Relaxed structures: F-43m ScNiSb(110) on Fd-3m La2Hf2O7(110)

3 cells of ScNiSb(110) on 1 of La2Hf2O7(110), with [1-1-2] along [1-10]; the film is strained by +2.2% and +2.2% in the plane and −1.3% along its normal. The learned potential PET-MAD placed the film on the substrate, for up to three pairs of terminations. DFT then relaxed up to 6 Å on each side of the interface, with the rest of the substrate held and the rest of the film rigid, and the same atoms of each slab alone.

The interface (20 Hf, 20 La, 33 Ni, 70 O, 33 Sb and 33 Sc atoms), relaxed in r2SCAN+rVV10:
209
Lattice="7.5917 0 0 0 10.7363 0 0 0 56" pbc="T T F"
O 1.687 8.109 6.685
O 5.905 8.106 6.69
La 3.79 9.571 6.895
Hf 7.59 9.229 7.029
O 1.476 0.012 7.246
O 6.118 0.011 7.244
O 3.797 0.723 8.523
La 1.924 6.697 8.656
La 5.668 6.697 8.655
O 3.793 8.301 8.712
Hf 1.805 1.203 8.847
Hf 5.788 1.2 8.846
O 0 2.124 8.777
O 3.796 5.185 8.766
O 0.001 5.505 8.794
O 0.002 8.545 8.841
O 2.256 2.701 10.211
O 5.335 2.703 10.208
O 1.581 10.7 10.348
O 6.01 10.699 10.35
La 7.59 4.045 10.511
Hf 3.795 4.097 10.537
Hf 0 9.323 10.738
La 3.795 9.255 10.752
O 2.236 5.364 11.034
O 5.355 5.362 11.036
O 1.579 8.074 11.024
O 6.014 8.072 11.022
O 3.796 0 12.558
La 1.898 1.342 12.558
La 5.694 1.342 12.558
O 0 2.684 12.558
O 3.796 3.165 12.558
O 0 5.849 12.558
Hf 1.898 6.71 12.558
Hf 5.694 6.71 12.558
O 3.796 7.572 12.558
O 0 10.256 12.558
O 2.238 5.368 14.116
O 5.354 5.368 14.116
O 1.558 8.052 14.116
O 6.034 8.052 14.116
La 0 4.026 14.456
Hf 3.796 4.026 14.456
Hf 0 9.394 14.456
La 3.796 9.394 14.456
O 1.558 0 14.795
O 6.034 0 14.795
O 2.238 2.684 14.795
O 5.354 2.684 14.795
O 3.796 0.481 16.353
Hf 1.898 1.342 16.353
Hf 5.694 1.342 16.353
O 0 2.203 16.353
O 3.796 4.887 16.353
O 0 5.368 16.353
La 1.898 6.71 16.353
La 5.694 6.71 16.353
O 3.796 8.052 16.353
O 0 8.533 16.353
O 1.558 0 17.911
O 6.034 0 17.911
O 2.238 2.684 17.911
O 5.354 2.684 17.911
La 0 4.026 18.251
Hf 3.796 4.026 18.251
Hf 0 9.394 18.251
La 3.796 9.394 18.251
O 2.238 5.368 18.591
O 5.354 5.368 18.591
O 1.558 8.052 18.591
O 6.034 8.052 18.591
La 5.673 1.412 20.12
O 0 5.835 20.13
Hf 1.878 6.67 20.135
Hf 5.71 6.666 20.147
O 3.788 7.537 20.132
La 1.93 1.406 20.154
O 7.584 2.709 20.177
O 3.828 3.192 20.179
O 7.579 10.31 20.167
O 3.822 10.734 20.163
O 6.066 8.163 21.51
O 2.229 5.381 21.711
O 5.331 5.385 21.713
O 1.567 8.055 21.687
La 3.862 9.162 21.914
Hf 0.018 9.352 21.994
Hf 3.792 4.112 22.192
La 7.557 4.066 22.184
O 1.658 0 22.337
O 2.224 2.718 22.373
O 5.373 2.727 22.502
O 6.026 10.694 22.574
Hf 1.844 1.296 23.807
Hf 5.817 1.346 23.927
O 7.534 5.466 23.943
La 1.859 6.664 23.944
O 3.795 8.089 23.936
O 7.517 8.462 23.874
O 0.044 2.199 23.958
O 3.723 5.044 24.014
O 3.821 1.043 24.31
La 5.589 6.498 24.436
O 1.493 10.581 25.176
La 3.759 9.699 25.62
Hf 7.582 9.296 25.66
O 6.167 0.27 25.756
O 5.804 8.3 26.006
O 1.488 7.944 26.126
Sc 6.194 0.53 27.869
Ni 6.258 8.489 27.949
Sb 1.214 2.17 28.038
Sb 6.199 5.681 28.027
Sc 1.175 7.486 28.044
Sc 3.651 3.909 28.178
Ni 3.634 1.299 28.333
Ni 1.124 4.784 28.269
Sb 3.803 9.429 28.573
Sb 7.444 9.318 30.111
Ni 7.429 1.232 30.215
Sb 4.994 2.164 30.224
Sc 7.474 3.931 30.187
Ni 4.918 4.794 30.226
Sb 2.433 5.756 30.215
Sc 4.985 7.441 30.235
Sc 2.314 0.382 30.321
Ni 2.326 8.365 30.331
Sc 6.192 0.327 32.306
Ni 3.678 1.258 32.35
Sb 1.126 2.165 32.346
Sc 3.657 3.919 32.32
Ni 1.146 4.823 32.333
Sb 6.212 5.706 32.339
Sc 1.099 7.502 32.333
Ni 6.203 8.405 32.309
Sb 3.668 9.291 32.359
Sc 2.4 0.348 34.444
Ni 7.461 1.242 34.444
Sb 4.944 2.146 34.443
Sc 7.461 3.927 34.444
Ni 4.93 4.821 34.444
Sb 2.413 5.725 34.443
Sc 4.93 7.505 34.444
Ni 2.4 8.4 34.444
Sb 7.474 9.303 34.443
Sc 6.196 0.348 36.56
Ni 3.665 1.242 36.56
Sb 1.148 2.146 36.559
Sc 3.665 3.927 36.56
Ni 1.134 4.821 36.56
Sb 6.209 5.725 36.559
Sc 1.134 7.505 36.56
Ni 6.195 8.4 36.56
Sb 3.678 9.303 36.559
Sc 2.4 0.348 38.677
Ni 7.461 1.242 38.677
Sb 4.944 2.146 38.675
Sc 7.461 3.927 38.677
Ni 4.93 4.821 38.677
Sb 2.413 5.725 38.675
Sc 4.93 7.505 38.677
Ni 2.4 8.4 38.677
Sb 7.474 9.303 38.675
Sc 6.196 0.348 40.793
Ni 3.665 1.242 40.793
Sb 1.148 2.146 40.792
Sc 3.665 3.927 40.793
Ni 1.134 4.821 40.793
Sb 6.209 5.725 40.792
Sc 1.134 7.505 40.793
Ni 6.195 8.4 40.793
Sb 3.678 9.303 40.792
Sc 2.4 0.348 42.91
Ni 7.461 1.242 42.91
Sb 4.944 2.146 42.908
Sc 7.461 3.927 42.91
Ni 4.93 4.821 42.91
Sb 2.413 5.725 42.908
Sc 4.93 7.505 42.91
Ni 2.4 8.4 42.91
Sb 7.474 9.303 42.908
Sc 6.195 0.346 45.007
Ni 3.663 1.244 45.003
Sb 1.147 2.146 45.006
Sc 3.664 3.924 45.007
Ni 1.132 4.823 45.003
Sb 6.208 5.725 45.006
Sc 1.134 7.503 45.007
Ni 6.193 8.402 45.003
Sb 3.678 9.304 45.006
Sc 2.393 0.342 47.143
Ni 7.453 1.239 47.102
Sb 4.951 2.151 47.111
Sc 7.454 3.921 47.143
Ni 4.922 4.818 47.102
Sb 2.42 5.73 47.111
Sc 4.923 7.5 47.143
Ni 2.392 8.396 47.102
Sb 7.482 9.309 47.111
Sc 6.156 0.32 49.142
Ni 3.591 1.195 49.059
Sc 3.626 3.898 49.142
Ni 1.06 4.773 49.059
Sc 1.095 7.477 49.142
Ni 6.121 8.352 49.059
Sb 1.141 2.144 49.348
Sb 6.202 5.723 49.348
Sb 3.671 9.302 49.348

The strained slab of F-43m ScNiSb(110) alone (33 Ni, 33 Sb and 33 Sc atoms), relaxed in r2SCAN+rVV10:
99
Lattice="7.5917 0 0 0 10.7363 0 0 0 34.56" pbc="T T F"
Sb 1.108 2.089 6.622
Sb 6.169 5.668 6.622
Sb 3.638 9.247 6.622
Sc 6.133 0.273 6.813
Sc 3.602 3.852 6.813
Sc 1.071 7.431 6.813
Ni 3.612 1.175 6.914
Ni 1.081 4.753 6.914
Ni 6.142 8.332 6.914
Sc 2.384 0.306 8.809
Ni 7.411 1.173 8.841
Sb 4.949 2.12 8.836
Sc 7.445 3.885 8.809
Ni 4.881 4.752 8.841
Sb 2.418 5.698 8.836
Sc 4.915 7.463 8.809
Ni 2.35 8.331 8.841
Sb 7.479 9.277 8.836
Sc 6.177 0.302 10.943
Ni 3.667 1.211 10.948
Sb 1.135 2.106 10.937
Sc 3.646 3.881 10.943
Ni 1.137 4.789 10.948
Sb 6.196 5.685 10.937
Sc 1.116 7.46 10.943
Ni 6.198 8.368 10.948
Sb 3.665 9.264 10.937
Sb 4.94 2.111 13.049
Sb 2.409 5.689 13.049
Sb 7.47 9.268 13.049
Sc 2.396 0.313 13.051
Ni 7.457 1.207 13.051
Sc 7.457 3.892 13.051
Ni 4.926 4.786 13.051
Sc 4.926 7.47 13.051
Ni 2.395 8.365 13.051
Sc 6.191 0.313 15.167
Ni 3.661 1.207 15.167
Sb 1.144 2.111 15.166
Sc 3.661 3.892 15.167
Ni 1.13 4.786 15.167
Sb 6.205 5.689 15.166
Sc 1.13 7.47 15.167
Ni 6.191 8.365 15.167
Sb 3.674 9.268 15.166
Sc 2.396 0.313 17.284
Ni 7.457 1.207 17.284
Sb 4.94 2.111 17.282
Sc 7.457 3.892 17.284
Ni 4.926 4.786 17.284
Sb 2.409 5.689 17.282
Sc 4.926 7.47 17.284
Ni 2.395 8.365 17.284
Sb 7.47 9.268 17.282
Sc 6.191 0.313 19.4
Ni 3.661 1.207 19.4
Sb 1.144 2.111 19.398
Sc 3.661 3.892 19.4
Ni 1.13 4.786 19.4
Sb 6.205 5.689 19.398
Sc 1.13 7.47 19.4
Ni 6.191 8.365 19.4
Sb 3.674 9.268 19.398
Sc 2.396 0.313 21.516
Ni 7.457 1.207 21.516
Sb 4.94 2.111 21.515
Sc 7.457 3.892 21.516
Ni 4.926 4.786 21.516
Sb 2.409 5.689 21.515
Sc 4.926 7.47 21.516
Ni 2.395 8.365 21.516
Sb 7.47 9.268 21.515
Sc 6.191 0.311 23.613
Ni 3.659 1.209 23.61
Sb 1.143 2.111 23.613
Sc 3.66 3.889 23.613
Ni 1.128 4.788 23.61
Sb 6.204 5.69 23.613
Sc 1.13 7.468 23.613
Ni 6.189 8.367 23.61
Sb 3.674 9.269 23.613
Sc 2.389 0.307 25.75
Ni 7.449 1.204 25.709
Sb 4.947 2.116 25.718
Sc 7.45 3.886 25.75
Ni 4.918 4.782 25.709
Sb 2.416 5.695 25.718
Sc 4.919 7.465 25.75
Ni 2.388 8.361 25.709
Sb 7.477 9.274 25.718
Sc 6.152 0.284 27.749
Ni 3.587 1.16 27.665
Sc 3.622 3.863 27.749
Ni 1.056 4.738 27.665
Sc 1.091 7.442 27.749
Ni 6.117 8.317 27.665
Sb 1.137 2.109 27.955
Sb 6.198 5.688 27.955
Sb 3.667 9.267 27.955
